Relaxed structures from a DFT study of a vacancy of W in free-standing monolayer 2H-WS2

They can include metastable forms and reference structures, such as a clean host or a free molecule. Learned potentials proposed many of the starting structures, and made any amorphous part.

A slab (S162W80, charge +1, net moment 1 μB), relaxed in r2SCAN+rVV10:
242
Lattice="28.5298 0 0 -14.2649 24.7075 0 0 0 19" pbc="T T F"
S 6.347 1.838 7.936
S 9.518 1.835 7.937
S 12.685 1.833 7.938
S 15.853 1.832 7.938
S 19.023 1.83 7.939
S 22.2 1.826 7.938
S -1.577 4.608 7.935
S 1.6 4.627 7.93
S 4.766 4.581 7.935
S 7.934 4.581 7.937
S 11.102 4.579 7.937
S 14.271 4.578 7.938
S 17.44 4.575 7.938
S 20.611 4.572 7.939
S 23.784 4.563 7.939
S -3.17 7.329 7.938
S 0.004 7.343 7.934
S 3.181 7.34 7.936
S 6.349 7.326 7.936
S 9.518 7.324 7.937
S 12.686 7.323 7.937
S 15.855 7.321 7.938
S 19.024 7.319 7.939
S 22.193 7.316 7.939
S -4.757 10.067 7.938
S -1.587 10.074 7.937
S 1.587 10.076 7.936
S 4.76 10.073 7.936
S 7.931 10.068 7.937
S 11.101 10.067 7.937
S 14.269 10.066 7.938
S 17.437 10.065 7.938
S 20.605 10.064 7.939
S -6.342 12.81 7.939
S -3.173 12.813 7.938
S -0.003 12.814 7.938
S 3.168 12.814 7.937
S 6.34 12.811 7.936
S 9.513 12.81 7.937
S 12.683 12.811 7.937
S 15.851 12.811 7.938
S 19.019 12.81 7.939
S 7.918 15.548 7.936
S -7.926 15.555 7.938
S -4.758 15.556 7.938
S -1.589 15.556 7.938
S 1.579 15.556 7.937
S 4.748 15.552 7.937
S 11.095 15.554 7.937
S 14.265 15.558 7.938
S 17.432 15.558 7.938
S -9.508 18.298 7.938
S -6.339 18.299 7.938
S -3.172 18.301 7.938
S -0.006 18.3 7.938
S 3.16 18.297 7.937
S 6.324 18.291 7.936
S 9.49 18.282 7.936
S 12.68 18.304 7.936
S 15.843 18.309 7.939
S -11.071 21.04 7.933
S -7.912 21.042 7.936
S -4.75 21.047 7.937
S -1.587 21.047 7.938
S 1.577 21.045 7.938
S 4.738 21.04 7.937
S 7.893 21.028 7.933
S 11.045 21.006 7.937
S 12.591 23.73 7.929
S -9.473 23.781 7.929
S -6.326 23.794 7.937
S -3.164 23.794 7.937
S -0.001 23.793 7.938
S 3.161 23.791 7.937
S 6.318 23.784 7.937
S 9.458 23.766 7.939
S 3.156 1.825 7.953
S 25.408 1.797 7.96
S 0.032 1.872 7.968
S 14.257 21.09 7.958
S -12.671 23.812 8
W 6.358 0.008 9.5
W 9.519 0.005 9.5
W 12.682 0.003 9.501
W 15.847 0.001 9.501
W 19.009 -0.002 9.501
W 4.756 2.748 9.499
W 7.933 2.749 9.5
W 11.101 2.749 9.5
W 14.269 2.748 9.501
W 17.438 2.746 9.501
W 20.612 2.741 9.501
W 23.798 2.728 9.5
W -1.534 2.783 9.499
W 1.574 2.813 9.499
W -3.171 5.498 9.5
W 0.008 5.519 9.5
W 3.19 5.512 9.499
W 6.348 5.496 9.5
W 9.518 5.495 9.5
W 12.686 5.493 9.501
W 15.855 5.491 9.501
W 19.025 5.489 9.501
W 22.198 5.484 9.501
W -4.756 8.237 9.501
W -1.585 8.246 9.501
W 4.766 8.246 9.5
W 7.933 8.239 9.5
W 11.102 8.238 9.5
W 14.27 8.237 9.501
W 17.439 8.235 9.501
W 20.608 8.233 9.502
W 1.591 8.25 9.5
W -6.341 10.98 9.502
W -3.172 10.984 9.501
W 0 10.986 9.501
W 3.173 10.986 9.5
W 6.345 10.983 9.5
W 9.515 10.981 9.5
W 12.684 10.981 9.5
W 15.853 10.981 9.501
W 19.021 10.98 9.502
W -7.927 13.725 9.502
W -4.758 13.726 9.502
W -1.588 13.727 9.501
W 1.582 13.727 9.501
W 4.753 13.724 9.5
W 7.924 13.722 9.5
W 11.097 13.725 9.5
W 14.266 13.727 9.501
W 17.434 13.727 9.501
W -9.511 16.47 9.501
W -6.342 16.47 9.502
W -3.173 16.471 9.502
W -0.005 16.471 9.501
W 3.163 16.468 9.501
W 6.332 16.463 9.5
W 9.502 16.459 9.5
W 12.679 16.473 9.5
W 15.848 16.476 9.501
W -11.094 19.212 9.501
W -7.921 19.214 9.501
W -4.755 19.217 9.501
W -1.589 19.217 9.501
W 1.577 19.215 9.501
W 4.742 19.21 9.501
W 7.905 19.202 9.5
W 11.076 19.187 9.5
W 14.259 19.235 9.5
W 9.468 21.935 9.5
W -12.631 21.971 9.5
W -9.492 21.958 9.5
W -6.331 21.963 9.501
W -3.168 21.964 9.501
W -0.004 21.963 9.501
W 3.159 21.96 9.501
W 6.319 21.952 9.501
W 12.599 21.965 9.5
W 11.072 24.63 9.498
W -11.047 24.674 9.5
W 7.898 24.703 9.501
S 3.156 1.826 11.046
S 25.409 1.796 11.038
S 0.033 1.869 11.028
S 14.257 21.09 11.042
S -12.667 23.811 11.003
S 6.347 1.838 11.063
S 9.517 1.835 11.064
S 12.684 1.834 11.064
S 15.852 1.832 11.064
S 19.023 1.83 11.064
S 22.201 1.826 11.063
S -1.576 4.606 11.064
S 1.6 4.627 11.069
S 4.765 4.581 11.064
S 7.933 4.581 11.062
S 11.102 4.579 11.064
S 14.27 4.578 11.064
S 17.44 4.575 11.064
S 20.611 4.572 11.063
S 23.785 4.562 11.062
S -3.17 7.328 11.064
S 0.004 7.342 11.066
S 3.181 7.34 11.063
S 6.349 7.326 11.063
S 9.517 7.324 11.063
S 12.686 7.323 11.064
S 15.854 7.321 11.064
S 19.024 7.319 11.064
S 22.193 7.315 11.064
S -4.757 10.067 11.065
S -1.586 10.073 11.065
S 1.587 10.076 11.065
S 4.76 10.073 11.064
S 7.931 10.068 11.063
S 11.1 10.067 11.063
S 14.269 10.066 11.064
S 17.437 10.065 11.064
S 20.605 10.063 11.064
S -6.342 12.81 11.065
S -3.173 12.813 11.065
S -0.002 12.814 11.064
S 3.169 12.813 11.064
S 6.34 12.81 11.064
S 9.512 12.81 11.063
S 12.682 12.811 11.063
S 15.851 12.811 11.064
S 19.019 12.81 11.064
S 7.918 15.548 11.064
S -7.927 15.555 11.065
S -4.758 15.556 11.065
S -1.589 15.556 11.065
S 1.58 15.555 11.064
S 4.748 15.552 11.064
S 11.095 15.554 11.063
S 14.265 15.558 11.062
S 17.432 15.558 11.064
S -9.508 18.299 11.064
S -6.339 18.3 11.065
S -3.172 18.301 11.065
S -0.006 18.3 11.065
S 3.16 18.297 11.065
S 6.325 18.29 11.065
S 9.491 18.282 11.064
S 12.679 18.304 11.064
S 15.843 18.31 11.062
S -11.071 21.04 11.068
S -7.912 21.043 11.065
S -4.751 21.047 11.065
S -1.587 21.047 11.065
S 1.577 21.045 11.065
S 4.738 21.039 11.065
S 7.894 21.027 11.068
S 11.045 21.006 11.062
S 12.594 23.729 11.068
S -9.472 23.782 11.071
S -6.326 23.795 11.063
S -3.165 23.795 11.064
S -0.001 23.794 11.065
S 3.161 23.791 11.065
S 6.319 23.784 11.065
S 9.46 23.766 11.061

A slab (S72W35), relaxed in rev-vdW-DF2:
107
Lattice="19.0394 0 0 -9.5197 16.4886 0 0 0 19" pbc="T T F"
S 3.138 1.814 7.946
S 6.339 1.833 7.926
S 9.519 1.835 7.924
S 12.699 1.833 7.923
S 15.901 1.815 7.942
S 0 1.887 7.94
S -1.592 4.613 7.93
S 1.592 4.612 7.932
S 4.756 4.575 7.927
S 7.932 4.58 7.925
S 11.106 4.58 7.924
S 14.283 4.575 7.924
S -3.174 7.338 7.922
S 0 7.341 7.921
S 3.174 7.337 7.922
S 6.347 7.326 7.924
S 9.519 7.328 7.923
S 12.691 7.327 7.923
S -4.751 10.07 7.92
S -1.584 10.077 7.922
S 1.584 10.077 7.921
S 4.751 10.069 7.92
S 7.935 10.08 7.921
S 11.104 10.081 7.922
S -6.318 12.801 7.924
S -3.161 12.818 7.919
S -0.001 12.821 7.921
S 3.16 12.817 7.917
S 6.318 12.801 7.922
S 9.52 12.861 7.934
S -7.874 15.539 7.921
S 7.876 15.539 7.92
S -4.727 15.562 7.927
S -1.578 15.569 7.921
S 1.576 15.569 7.92
S 4.727 15.562 7.924
W 6.367 0.001 9.5
W 9.52 0 9.499
W 12.673 0.001 9.497
W 4.743 2.739 9.502
W 7.93 2.748 9.5
W 11.109 2.748 9.499
W 14.295 2.739 9.499
W -1.544 2.776 9.504
W 1.543 2.775 9.507
W -3.184 5.514 9.5
W 0 5.522 9.503
W 3.183 5.513 9.502
W 6.344 5.494 9.5
W 9.519 5.496 9.499
W 12.694 5.494 9.499
W -4.76 8.245 9.499
W 4.759 8.245 9.499
W 7.934 8.247 9.498
W 11.105 8.247 9.498
W -1.586 8.251 9.5
W 1.586 8.251 9.5
W -6.337 10.975 9.498
W -3.167 10.99 9.499
W 0 10.993 9.499
W 3.167 10.99 9.498
W 6.337 10.975 9.496
W 9.52 11.011 9.495
W -4.737 13.728 9.498
W -1.581 13.737 9.499
W 1.581 13.737 9.498
W 4.737 13.728 9.496
W -7.888 13.764 9.492
W 7.888 13.765 9.49
W -6.345 16.438 9.501
W 6.345 16.438 9.497
S 9.519 12.865 11.05
S 3.141 1.812 11.062
S 6.341 1.832 11.076
S 9.52 1.834 11.074
S 12.698 1.832 11.073
S 15.897 1.812 11.058
S -0.001 1.904 11.083
S -1.594 4.616 11.074
S 1.593 4.616 11.076
S 4.757 4.576 11.076
S 7.933 4.58 11.075
S 11.107 4.58 11.074
S 14.281 4.575 11.074
S -3.176 7.339 11.078
S 0 7.344 11.081
S 3.175 7.339 11.079
S 6.349 7.328 11.074
S 9.52 7.33 11.073
S 12.69 7.328 11.074
S -4.753 10.071 11.077
S -1.584 10.078 11.078
S 1.585 10.079 11.077
S 4.753 10.071 11.076
S 7.936 10.083 11.071
S 11.102 10.082 11.072
S -6.323 12.804 11.068
S -3.162 12.818 11.079
S 0 12.822 11.077
S 3.162 12.818 11.077
S 6.322 12.804 11.066
S -7.883 15.544 11.064
S 7.881 15.543 11.063
S -4.727 15.56 11.072
S -1.577 15.569 11.078
S 1.578 15.569 11.076
S 4.728 15.561 11.068

A slab (S162W80), relaxed in r2SCAN+rVV10:
242
Lattice="28.5298 0 0 -14.2649 24.7075 0 0 0 19" pbc="T T F"
S 6.329 1.831 7.937
S 9.508 1.831 7.934
S 12.68 1.832 7.933
S 15.85 1.832 7.933
S 19.022 1.833 7.934
S 22.199 1.831 7.934
S 0 1.906 7.947
S -1.589 4.623 7.945
S 1.589 4.621 7.946
S 4.748 4.569 7.94
S 7.92 4.574 7.937
S 11.093 4.576 7.934
S 14.265 4.577 7.933
S 17.437 4.576 7.934
S 20.609 4.575 7.937
S 23.781 4.57 7.938
S -3.173 7.339 7.938
S 0 7.348 7.937
S 3.173 7.338 7.939
S 6.339 7.319 7.938
S 9.509 7.319 7.935
S 12.679 7.32 7.933
S 15.85 7.32 7.933
S 19.021 7.319 7.935
S 22.191 7.319 7.938
S -4.757 10.071 7.936
S -1.587 10.077 7.938
S 1.585 10.078 7.937
S 4.757 10.071 7.936
S 7.925 10.064 7.934
S 11.095 10.065 7.932
S 14.265 10.065 7.931
S 17.435 10.065 7.932
S 20.605 10.064 7.934
S -6.339 12.81 7.932
S -3.17 12.814 7.934
S 0 12.816 7.935
S 3.17 12.814 7.934
S 6.339 12.81 7.932
S 9.51 12.809 7.931
S 12.68 12.811 7.929
S 15.85 12.811 7.929
S 19.019 12.809 7.931
S -7.92 15.55 7.929
S -4.751 15.553 7.931
S -1.584 15.556 7.932
S 1.584 15.556 7.932
S 4.751 15.553 7.931
S 7.92 15.55 7.929
S 11.095 15.556 7.928
S 14.265 15.559 7.927
S 17.434 15.557 7.928
S -9.495 18.289 7.926
S -6.328 18.294 7.928
S -3.164 18.298 7.93
S 0 18.3 7.93
S 3.164 18.298 7.93
S 6.329 18.294 7.929
S 9.495 18.288 7.926
S 12.682 18.31 7.925
S 15.847 18.31 7.926
S -11.054 21.019 7.93
S -7.9 21.034 7.926
S -4.743 21.042 7.928
S -1.581 21.046 7.93
S 1.581 21.046 7.93
S 4.742 21.043 7.93
S 7.899 21.034 7.924
S 11.055 21.018 7.928
S 14.265 21.097 7.947
S -12.604 23.75 7.925
S -9.466 23.776 7.936
S -6.322 23.788 7.931
S -3.163 23.793 7.931
S 0 23.793 7.931
S 3.163 23.793 7.931
S 6.321 23.788 7.93
S 9.466 23.776 7.932
S 12.606 23.751 7.924
S 3.124 1.807 7.965
S 25.405 1.808 7.961
W 6.365 -0.002 9.497
W 9.519 -0.001 9.495
W 12.682 0.001 9.495
W 15.847 0.001 9.495
W 19.01 -0.001 9.495
W 22.164 -0.002 9.494
W 4.736 2.735 9.502
W 7.92 2.743 9.498
W 11.094 2.746 9.496
W 14.265 2.747 9.496
W 17.436 2.746 9.496
W 20.61 2.743 9.497
W 23.793 2.735 9.499
W -1.535 2.791 9.506
W 1.534 2.79 9.508
W -3.181 5.514 9.503
W 0 5.53 9.506
W 3.181 5.514 9.504
W 6.335 5.487 9.501
W 9.508 5.49 9.498
W 12.679 5.491 9.496
W 15.85 5.491 9.496
W 19.021 5.49 9.498
W 22.194 5.487 9.5
W -4.759 8.245 9.501
W 4.759 8.245 9.501
W 7.925 8.235 9.498
W 11.095 8.235 9.496
W 14.265 8.236 9.495
W 17.435 8.235 9.496
W 20.605 8.235 9.498
W -1.587 8.254 9.503
W 1.586 8.254 9.503
W -6.342 10.983 9.497
W -3.172 10.988 9.5
W 0 10.991 9.5
W 3.172 10.988 9.5
W 6.342 10.983 9.497
W 9.511 10.981 9.495
W 12.68 10.981 9.493
W 15.849 10.981 9.493
W 19.019 10.981 9.495
W -7.925 13.724 9.493
W -4.755 13.726 9.496
W -1.585 13.729 9.497
W 1.585 13.729 9.497
W 4.755 13.726 9.496
W 7.925 13.724 9.493
W 11.096 13.727 9.491
W 14.265 13.728 9.49
W 17.434 13.727 9.491
W -9.504 16.464 9.49
W -6.335 16.466 9.493
W -3.167 16.47 9.494
W 0 16.472 9.495
W 3.167 16.47 9.494
W 6.335 16.466 9.493
W 9.504 16.464 9.49
W 12.68 16.477 9.489
W 15.849 16.477 9.489
W -11.081 19.196 9.49
W -7.91 19.207 9.491
W -4.747 19.212 9.493
W -1.582 19.216 9.494
W 1.582 19.216 9.494
W 4.747 19.212 9.493
W 7.91 19.207 9.491
W 11.08 19.196 9.488
W 14.265 19.238 9.487
W -9.476 21.942 9.493
W 9.475 21.943 9.49
W -12.615 21.983 9.486
W -6.324 21.955 9.493
W -3.163 21.961 9.494
W 0 21.962 9.494
W 3.163 21.961 9.494
W 6.324 21.955 9.492
W 12.615 21.984 9.485
W -11.081 24.641 9.499
W 11.081 24.641 9.495
S 3.128 1.803 11.042
S 25.401 1.803 11.039
S -11.059 21.018 11.05
S 11.058 21.019 11.048
S 14.264 21.098 11.024
S 6.332 1.827 11.062
S 9.509 1.829 11.058
S 12.68 1.831 11.058
S 15.85 1.831 11.058
S 19.021 1.831 11.058
S 22.197 1.827 11.059
S -0.001 1.92 11.076
S -1.593 4.624 11.065
S 1.591 4.624 11.066
S 4.751 4.568 11.065
S 7.923 4.573 11.061
S 11.095 4.575 11.059
S 14.265 4.576 11.058
S 17.435 4.575 11.059
S 20.606 4.573 11.06
S 23.779 4.568 11.063
S -3.176 7.34 11.066
S 3.175 7.341 11.067
S 6.341 7.32 11.062
S 9.511 7.32 11.06
S 12.68 7.321 11.058
S 15.85 7.321 11.058
S 19.019 7.32 11.06
S 22.189 7.32 11.062
S 0 7.35 11.071
S -4.759 10.074 11.063
S -1.587 10.08 11.064
S 1.586 10.081 11.066
S 4.759 10.074 11.063
S 7.928 10.066 11.059
S 11.097 10.067 11.057
S 14.265 10.067 11.056
S 17.433 10.067 11.057
S 20.602 10.066 11.059
S -6.341 12.813 11.059
S -3.171 12.817 11.061
S 0 12.819 11.062
S 3.171 12.817 11.061
S 6.341 12.813 11.059
S 9.512 12.812 11.056
S 12.681 12.813 11.054
S 15.849 12.813 11.054
S 19.017 12.812 11.056
S -7.922 15.552 11.056
S -4.753 15.556 11.058
S -1.584 15.559 11.059
S 1.584 15.559 11.059
S 4.753 15.556 11.058
S 7.922 15.552 11.056
S 11.097 15.558 11.052
S 14.265 15.561 11.051
S 17.433 15.558 11.052
S -9.497 18.289 11.054
S -6.33 18.295 11.057
S -3.165 18.3 11.057
S 0 18.301 11.058
S 3.165 18.3 11.057
S 6.331 18.294 11.055
S 9.497 18.289 11.054
S 12.684 18.311 11.05
S 15.845 18.311 11.05
S -7.901 21.032 11.059
S -4.743 21.041 11.057
S -1.581 21.046 11.057
S 1.582 21.046 11.057
S 4.743 21.042 11.057
S 7.902 21.033 11.057
S -12.613 23.752 11.054
S -9.465 23.771 11.056
S -6.321 23.785 11.059
S -3.163 23.791 11.058
S 0 23.792 11.058
S 3.163 23.791 11.058
S 6.322 23.786 11.058
S 9.466 23.771 11.052
S 12.61 23.752 11.053

A slab (S72W35, charge -1, net moment 1 μB), relaxed in rev-vdW-DF2:
107
Lattice="19.0394 0 0 -9.5197 16.4886 0 0 0 19" pbc="T T F"
S 3.16 1.826 7.936
S 6.347 1.834 7.927
S 9.523 1.834 7.927
S 12.705 1.832 7.928
S 0 1.87 7.95
S -1.587 4.614 7.929
S 1.593 4.603 7.935
S 4.761 4.581 7.929
S 7.936 4.582 7.927
S 11.111 4.581 7.928
S 14.289 4.573 7.928
S -3.172 7.338 7.925
S 0.001 7.341 7.924
S 3.173 7.335 7.925
S 6.349 7.33 7.928
S 9.522 7.332 7.927
S 12.694 7.329 7.927
S -4.75 10.072 7.924
S -1.584 10.077 7.924
S 1.581 10.074 7.925
S 4.747 10.066 7.924
S 7.938 10.086 7.927
S 11.105 10.087 7.925
S -6.315 12.805 7.924
S -3.16 12.819 7.921
S -0.004 12.82 7.924
S 3.151 12.811 7.921
S 6.305 12.794 7.926
S 9.515 12.879 7.948
S 7.837 15.517 7.916
S -7.893 15.55 7.938
S -4.735 15.567 7.931
S -1.581 15.569 7.923
S 1.572 15.567 7.923
S 4.714 15.553 7.927
S 15.912 1.802 7.952
W 6.366 -0.001 9.501
W 9.517 -0.002 9.501
W 4.756 2.746 9.503
W 7.936 2.75 9.502
W 11.113 2.747 9.501
W 14.302 2.739 9.502
W -1.516 2.781 9.505
W 1.573 2.76 9.506
W -3.179 5.513 9.503
W 0 5.522 9.505
W 3.182 5.513 9.504
W 6.349 5.498 9.502
W 9.524 5.499 9.501
W 12.7 5.494 9.501
W -4.756 8.246 9.501
W 1.586 8.249 9.504
W 4.757 8.243 9.503
W -1.584 8.251 9.503
W 7.936 8.251 9.501
W 11.108 8.251 9.5
W -6.335 10.979 9.5
W -3.166 10.991 9.501
W -0.002 10.991 9.502
W 3.162 10.986 9.502
W 6.331 10.972 9.501
W 9.523 11.017 9.499
W -4.738 13.728 9.5
W -1.583 13.737 9.501
W 1.575 13.734 9.502
W 4.725 13.72 9.501
W -7.868 13.785 9.497
W 7.865 13.756 9.497
W 6.325 16.424 9.501
W -6.342 16.471 9.501
W 3.148 16.485 9.501
S 9.515 12.881 11.047
S 3.162 1.824 11.071
S 6.348 1.833 11.076
S 9.523 1.834 11.075
S 12.704 1.832 11.074
S 15.909 1.8 11.053
S 0 1.88 11.068
S -1.589 4.616 11.08
S 1.594 4.605 11.075
S 4.762 4.581 11.078
S 7.937 4.582 11.076
S 11.111 4.581 11.075
S 14.287 4.573 11.076
S -3.173 7.338 11.079
S 0.001 7.342 11.084
S 3.174 7.336 11.082
S 6.351 7.331 11.076
S 9.523 7.333 11.075
S 12.693 7.329 11.075
S -4.752 10.073 11.078
S -1.585 10.078 11.08
S 1.581 10.076 11.081
S 4.748 10.067 11.08
S 7.939 10.088 11.073
S 11.104 10.088 11.074
S -6.317 12.806 11.075
S -3.162 12.819 11.081
S -0.004 12.821 11.08
S 3.152 12.813 11.082
S 6.308 12.796 11.073
S 7.842 15.52 11.077
S -7.896 15.551 11.058
S -4.736 15.566 11.071
S -1.581 15.569 11.08
S 1.572 15.567 11.079
S 4.715 15.553 11.074

A slab (S162W80, charge -1, net moment 1 μB), relaxed in r2SCAN+rVV10:
242
Lattice="28.5298 0 0 -14.2649 24.7075 0 0 0 19" pbc="T T F"
S 6.339 1.831 7.943
S 9.512 1.832 7.943
S 12.681 1.832 7.942
S 15.851 1.831 7.941
S 19.023 1.83 7.942
S 22.204 1.827 7.943
S -1.584 4.621 7.944
S 1.593 4.611 7.949
S 4.754 4.576 7.945
S 7.925 4.576 7.944
S 11.096 4.577 7.943
S 14.267 4.577 7.942
S 17.439 4.575 7.942
S 20.612 4.572 7.943
S 23.789 4.565 7.943
S -3.169 7.337 7.942
S 0.004 7.346 7.94
S 3.175 7.338 7.942
S 6.341 7.322 7.944
S 9.511 7.322 7.943
S 12.682 7.322 7.942
S 15.853 7.321 7.942
S 19.024 7.319 7.942
S 22.195 7.316 7.943
S -4.755 10.071 7.941
S -1.584 10.077 7.941
S 1.587 10.078 7.942
S 4.757 10.072 7.942
S 7.926 10.066 7.943
S 11.097 10.067 7.942
S 14.267 10.068 7.941
S 17.436 10.066 7.941
S 20.606 10.064 7.941
S -6.339 12.811 7.94
S -3.169 12.814 7.94
S 0 12.816 7.94
S 3.169 12.814 7.941
S 6.338 12.81 7.941
S 9.511 12.811 7.941
S 12.681 12.814 7.94
S 15.85 12.815 7.94
S 19.02 12.812 7.94
S 7.917 15.548 7.939
S -7.92 15.553 7.938
S -4.751 15.555 7.939
S -1.585 15.556 7.939
S 1.581 15.555 7.94
S 4.748 15.552 7.94
S 11.095 15.559 7.94
S 14.265 15.564 7.94
S 17.434 15.562 7.939
S -9.495 18.293 7.937
S -6.329 18.296 7.937
S -3.165 18.299 7.938
S -0.002 18.299 7.939
S 3.16 18.296 7.939
S 6.323 18.29 7.938
S 9.489 18.284 7.937
S 12.683 18.315 7.94
S 15.847 18.319 7.938
S -11.054 21.025 7.937
S -7.9 21.038 7.935
S -4.743 21.043 7.938
S -1.583 21.045 7.939
S 1.578 21.043 7.939
S 4.736 21.038 7.938
S 7.888 21.026 7.934
S 11.04 21.009 7.939
S 12.565 23.726 7.927
S -12.624 23.762 7.948
S -9.475 23.783 7.944
S -6.323 23.789 7.939
S -3.164 23.792 7.94
S -0.002 23.792 7.94
S 3.159 23.79 7.939
S 6.314 23.784 7.938
S 9.451 23.765 7.941
S 3.151 1.821 7.954
S 25.414 1.792 7.972
S 0 1.889 7.959
S 14.258 21.113 7.966
W 9.52 -0.002 9.504
W 12.682 0 9.503
W 15.846 0 9.503
W 4.749 2.742 9.506
W 7.926 2.745 9.505
W 11.097 2.746 9.505
W 14.267 2.746 9.504
W 17.437 2.745 9.504
W 20.612 2.74 9.504
W 23.8 2.733 9.505
W -1.506 2.79 9.508
W 1.57 2.772 9.509
W -3.175 5.512 9.506
W 0.002 5.527 9.507
W 3.18 5.514 9.507
W 6.34 5.491 9.507
W 9.511 5.491 9.506
W 12.682 5.492 9.505
W 15.853 5.491 9.504
W 19.025 5.489 9.504
W 22.2 5.484 9.505
W -4.755 8.244 9.505
W 4.758 8.245 9.507
W 7.927 8.237 9.506
W 11.097 8.237 9.505
W 14.268 8.237 9.504
W 17.438 8.236 9.503
W 20.609 8.234 9.504
W -1.583 8.253 9.506
W 1.589 8.253 9.507
W -6.34 10.983 9.503
W -3.17 10.988 9.504
W 0 10.991 9.505
W 3.172 10.988 9.506
W 6.341 10.983 9.505
W 9.512 10.982 9.504
W 12.682 10.984 9.503
W 15.852 10.984 9.503
W 19.021 10.982 9.503
W -7.923 13.726 9.502
W -4.754 13.727 9.503
W -1.585 13.729 9.504
W 1.583 13.729 9.504
W 4.752 13.725 9.504
W 7.922 13.723 9.503
W 11.096 13.729 9.502
W 14.266 13.732 9.501
W 17.435 13.731 9.501
W -9.503 16.468 9.501
W -6.335 16.468 9.501
W -3.168 16.47 9.502
W -0.002 16.471 9.503
W 3.164 16.468 9.503
W 6.33 16.463 9.503
W 9.5 16.461 9.502
W 12.679 16.481 9.501
W 15.849 16.484 9.5
W -11.079 19.202 9.5
W -7.909 19.211 9.501
W -4.746 19.213 9.502
W -1.584 19.215 9.502
W 1.579 19.213 9.503
W 4.741 19.209 9.502
W 7.902 19.201 9.502
W 11.072 19.192 9.501
W 14.267 19.246 9.5
W -9.477 21.946 9.501
W 9.461 21.934 9.501
W -12.601 22.008 9.499
W -6.323 21.957 9.502
W -3.163 21.96 9.503
W -0.002 21.961 9.503
W 3.158 21.958 9.503
W 6.315 21.95 9.502
W 12.594 21.973 9.498
W 11.062 24.628 9.503
W -11.079 24.682 9.503
W -7.899 24.705 9.504
W 4.741 24.704 9.503
W 7.892 24.7 9.503
S 25.412 1.79 11.038
S 14.258 21.114 11.032
S 3.152 1.818 11.057
S 6.34 1.829 11.067
S 9.512 1.83 11.066
S 12.682 1.831 11.066
S 15.851 1.831 11.066
S 19.023 1.829 11.065
S 22.203 1.826 11.064
S 0 1.896 11.063
S -1.585 4.622 11.07
S 1.593 4.612 11.066
S 4.755 4.575 11.068
S 7.926 4.576 11.068
S 11.097 4.576 11.067
S 14.268 4.577 11.066
S 17.439 4.575 11.066
S 20.612 4.571 11.065
S 23.787 4.564 11.067
S -3.171 7.338 11.069
S 0.003 7.347 11.073
S 3.175 7.338 11.071
S 6.342 7.322 11.068
S 9.512 7.322 11.068
S 12.683 7.322 11.067
S 15.853 7.322 11.066
S 19.024 7.319 11.066
S 22.194 7.317 11.066
S -4.756 10.072 11.067
S -1.585 10.079 11.069
S 1.586 10.079 11.07
S 4.757 10.073 11.069
S 7.927 10.068 11.067
S 11.098 10.068 11.066
S 14.267 10.069 11.065
S 17.436 10.067 11.065
S 20.606 10.065 11.065
S -6.34 12.812 11.065
S -3.17 12.815 11.067
S -0.001 12.817 11.068
S 3.169 12.815 11.068
S 6.339 12.811 11.068
S 9.512 12.813 11.066
S 12.682 12.816 11.064
S 15.851 12.816 11.064
S 19.019 12.814 11.064
S 7.918 15.55 11.066
S -7.921 15.554 11.065
S -4.752 15.555 11.066
S -1.585 15.557 11.067
S 1.581 15.556 11.067
S 4.748 15.553 11.067
S 11.096 15.56 11.064
S 14.265 15.565 11.062
S 17.433 15.563 11.062
S -9.496 18.293 11.064
S -6.33 18.296 11.065
S -3.166 18.299 11.066
S -0.003 18.299 11.067
S 3.16 18.297 11.067
S 6.323 18.29 11.067
S 9.49 18.285 11.066
S 12.684 18.316 11.061
S 15.847 18.319 11.062
S -11.055 21.024 11.063
S -7.901 21.037 11.068
S -4.744 21.042 11.066
S -1.583 21.044 11.066
S 1.578 21.043 11.067
S 4.736 21.038 11.067
S 7.889 21.026 11.07
S 11.042 21.01 11.062
S 12.568 23.728 11.071
S -12.627 23.761 11.052
S -9.475 23.781 11.061
S -6.323 23.787 11.068
S -3.163 23.791 11.067
S -0.001 23.791 11.066
S 3.16 23.789 11.067
S 6.315 23.783 11.067
S 9.451 23.764 11.063
